Relaxed structures from a DFT study of the aqueous cleavage of the Si-O bond of Si(OSiH3)2F-OSiH3 (a cluster model of SiO2) by water (helped by ethylenediamine); 3 further explicit waters

They can include metastable forms and fragments. Learned potentials proposed many of the starting structures.

The reactants' complex (2 C, 1 F, 25 H, 2 N, 7 O and 4 Si atoms, singlet), relaxed in B3LYP-D4 in a continuum of water:
41
pbc="F F F"
F 1.68 2.335 -2.984
Si 0.897 1.568 -1.809
O -0.629 1.4 -2.243
Si -2.214 1.789 -2.494
O 1.044 2.444 -0.471
Si 1.832 3.478 0.554
O 1.574 0.108 -1.651
Si 3.001 -0.683 -1.308
O -2.455 -1.047 -0.208
N -1.341 1.006 1.243
C -0.682 0.549 2.477
C 0.654 -0.131 2.204
N 0.521 -1.331 1.367
O -0.666 -1.886 -2.09
O -0.255 -4.277 -0.682
O -1.517 -3.085 1.565
H -2.897 0.596 -3.034
H -2.824 2.202 -1.211
H -2.281 2.902 -3.468
H 1.976 4.795 -0.107
H 1.007 3.597 1.775
H 3.164 2.921 0.881
H 3.51 -0.21 -0.001
H 3.981 -0.394 -2.378
H 2.687 -2.125 -1.258
H -2.018 -0.283 0.284
H -1.329 -1.535 -1.44
H -2.186 1.53 1.479
H -0.736 1.664 0.748
H -1.358 -0.161 2.982
H -0.498 1.382 3.18
H 1.354 0.6 1.757
H 1.086 -0.434 3.17
H 1.404 -1.841 1.34
H -0.743 -2.433 1.646
H 0.087 -1.276 -2.019
H 0.303 -1.073 0.403
H -0.707 -4.032 0.151
H -0.329 -3.461 -1.227
H -2.358 -1.8 0.411
H -1.741 -3.364 2.465

The products' complex (2 C, 1 F, 25 H, 2 N, 7 O and 4 Si atoms, singlet), relaxed in B3LYP-D4 in a continuum of water:
41
pbc="F F F"
F 3.887 -0.602 -1.765
Si 2.373 -0.497 -1.175
O 1.718 -1.95 -1.564
Si 0.323 -2.632 -2.112
O 2.566 -0.446 0.445
Si 2.964 -1.205 1.844
O -1.192 -0.698 1.512
Si -0.897 -2.276 1.653
O 0.098 0.842 -3.915
N -0.167 1.394 2.684
C 0.384 2.254 1.599
C -0.604 2.435 0.458
N -0.712 1.219 -0.382
O -2.357 1.151 -2.752
O 1.597 0.743 -1.747
O -3.671 0.274 1.305
H -0.856 -1.89 -1.604
H 0.307 -2.606 -3.596
H 0.274 -4.036 -1.646
H 1.892 -0.97 2.839
H 4.234 -0.634 2.356
H 3.135 -2.662 1.627
H 0.355 -2.701 0.96
H -0.742 -2.706 3.078
H -1.995 -3.11 1.075
H 0.22 0.026 -4.423
H 0.71 0.759 -3.121
H 0.55 1.191 3.39
H -0.943 1.862 3.166
H 1.312 1.785 1.245
H 0.631 3.233 2.03
H -0.26 3.26 -0.179
H -1.602 2.692 0.841
H -1.444 1.315 -1.112
H 0.197 1.039 -0.896
H -2.751 1.966 -3.096
H -1.511 1.039 -3.257
H -0.548 0.448 2.29
H -0.934 0.373 0.204
H -2.757 -0.121 1.385
H -3.782 0.442 0.358

An intermediate (2 C, 1 F, 25 H, 2 N, 7 O and 4 Si atoms, singlet), relaxed in B3LYP-D4 in a continuum of water:
41
pbc="F F F"
F 0.627 -1.465 -2.449
Si 0.141 -1.248 -0.762
O 1.757 -1.038 -0.39
Si 2.642 -1.197 0.982
O -0.495 -2.794 -0.775
Si -0.584 -4.021 -1.861
O -0.333 -1.059 0.94
Si -1.23 -2.05 1.886
O 2.433 0.213 -3.542
N -2.499 1.407 0.337
C -1.991 2.612 1.006
C -1.168 2.282 2.239
N 0.063 1.51 1.92
O 0.717 2.081 -2.327
O -0.763 0.057 -1.251
O 1.739 2.806 0.075
H 2.446 -0.059 1.913
H 2.327 -2.459 1.696
H 4.07 -1.222 0.579
H -1.371 -3.643 -3.061
H -1.273 -5.147 -1.182
H 0.762 -4.479 -2.286
H -1.4 -1.35 3.188
H -2.583 -2.307 1.33
H -0.568 -3.352 2.154
H 2.367 0.146 -4.506
H 1.814 -0.469 -3.195
H -3.137 1.679 -0.414
H -1.363 0.495 -0.568
H -2.804 3.283 1.337
H -1.377 3.178 0.288
H -1.755 1.688 2.956
H -0.858 3.212 2.735
H 0.674 2.009 1.226
H 0.626 1.368 2.766
H 0.117 1.372 -1.984
H 1.387 1.574 -2.837
H -3.056 0.848 0.989
H -0.145 0.554 1.539
H 1.419 2.557 -0.834
H 2.626 2.423 0.142

An intermediate (2 C, 1 F, 25 H, 2 N, 7 O and 4 Si atoms, singlet), relaxed in B3LYP-D4 in a continuum of water:
41
pbc="F F F"
F 1.757 -1.219 -1.948
Si 0.879 -1.087 -0.386
O 2.373 -1.13 0.391
Si 3.907 -1.092 -0.189
O 0.118 -2.54 -0.774
Si 0.159 -3.494 -2.107
O 0.065 -1.131 1.219
Si -0.804 -2.336 1.895
O -3.032 1.828 -2.273
N -1.942 1.196 0.313
C -1.667 2.339 1.214
C -1.003 1.936 2.52
N 0.34 1.322 2.331
O -0.695 0.758 -3.177
O 0.243 0.351 -0.794
O 1.629 2.424 0.029
H 4.258 -2.304 -0.969
H 4.177 0.115 -1.012
H 4.805 -1.041 0.995
H 1.498 -4.089 -2.344
H -0.282 -2.778 -3.331
H -0.796 -4.606 -1.86
H -0.057 -3.618 1.995
H -1.137 -1.905 3.282
H -2.092 -2.596 1.198
H -3.037 2.766 -2.515
H -2.207 1.459 -2.684
H -2.482 1.506 -0.52
H -1.011 0.763 -0.102
H -2.616 2.837 1.459
H -1.041 3.052 0.66
H -1.622 1.215 3.073
H -0.884 2.835 3.138
H 0.841 1.272 3.225
H 0.264 0.334 1.951
H -0.803 -0.106 -3.603
H -0.275 0.558 -2.272
H -2.487 0.466 0.784
H 0.928 1.863 1.658
H 1.156 1.632 -0.378
H 2.573 2.248 -0.091
